Relaxed structures: InBr2Cl

In InBr2Cl, every In atom was replaced by Cr or Lu. Each began in the structure of InBr2Cl, and the atoms and the lattice relaxed within its symmetry.

InBr2Cl (P1), relaxed in r2SCAN+rVV10 (our DFT code):
8
Lattice="3.2828 1.9331 6.2207 -3.2891 1.9358 6.2233 -0.0009 -3.831 6.2104" pbc="T T T"
In -0.002 0.037 3.1
Br -2.253 0.029 7.778
Br 1.11 2.026 7.766
Cl 1.16 -2.018 7.899
Cl -1.155 -2.02 10.741
Br 2.262 0.031 10.878
Br -1.142 2.019 10.903
In -0.007 0.049 15.552

InBr2Cl (P1), relaxed in optB88-vdW (CP2K):
8
Lattice="3.321 1.9626 6.2155 -3.3364 1.9679 6.2222 -0.0032 -3.8814 6.204" pbc="T T T"
In -0.006 0.045 3.096
Br 1.104 2.046 7.736
Br -2.267 0.036 7.752
Cl 1.166 -2.034 7.863
Cl -1.167 -2.033 10.758
Br 2.269 0.037 10.893
Br -1.157 2.039 10.925
In -0.017 0.06 15.543

CrBr2Cl (P1), spin-polarized, relaxed in rVV10 (our DFT code):
8
Lattice="3.1035 1.8395 5.9898 -3.1173 1.8409 5.9967 -0.0058 -3.6199 5.9758" pbc="T T T"
Cr -0.005 0.048 2.987
Br -2.16 0.051 7.541
Br 1.054 1.946 7.497
Cl 1.115 -1.912 7.666
Cl -1.127 -1.92 10.279
Br 2.159 0.051 10.43
Br -1.097 1.932 10.479
Cr -0.018 0.046 14.973

LuBr2Cl (P1), relaxed in rVV10 (our DFT code):
8
Lattice="3.3854 2.0109 6.1876 -3.4266 2.0171 6.2057 -0.0153 -3.9588 6.1766" pbc="T T T"
Lu -0.015 0.056 3.084
Br -2.355 0.063 7.712
Br 1.113 2.111 7.675
Cl 1.2 -2.097 7.827
Cl -1.242 -2.098 10.714
Br 2.33 0.057 10.872
Br -1.207 2.109 10.915
Lu -0.05 0.076 15.48

LuBr2Cl (P1), relaxed in optB88-vdW (CP2K):
8
Lattice="3.3632 1.9981 6.2458 -3.4195 2.0094 6.2707 -0.0183 -3.9441 6.2397" pbc="T T T"
Lu -0.015 0.062 3.086
Br -2.371 0.051 7.816
Br 1.092 2.114 7.774
Cl 1.206 -2.098 7.927
Cl -1.238 -2.109 10.805
Br 2.314 0.061 10.947
Br -1.228 2.102 11.002
Lu -0.057 0.071 15.668

LuBr2Cl (P1), held on the lattice of InBr2Cl, relaxed in r2SCAN+rVV10 (our DFT code):
8
Lattice="3.2834 1.9334 6.2209 -3.2891 1.9361 6.2233 -0.0005 -3.8315 6.2105" pbc="T T T"
Lu -0.005 0.045 3.101
Br -2.21 0.041 7.745
Br 1.085 1.986 7.722
Cl 1.155 -1.995 7.875
Cl -1.151 -1.995 10.761
Br 2.225 0.039 10.921
Br -1.116 1.98 10.944
Lu -0.008 0.051 15.551

LuBr2Cl (P1), held on the lattice of InBr2Cl, relaxed in rVV10 (our DFT code):
8
Lattice="3.3255 1.9584 6.1571 -3.3353 1.965 6.1604 0.0008 -3.8864 6.1477" pbc="T T T"
Lu -0.007 0.049 3.067
Br -2.228 0.045 7.643
Br 1.088 2.006 7.616
Cl 1.173 -2.026 7.765
Cl -1.165 -2.021 10.678
Br 2.246 0.04 10.837
Br -1.132 2.002 10.862
Lu -0.01 0.053 15.394
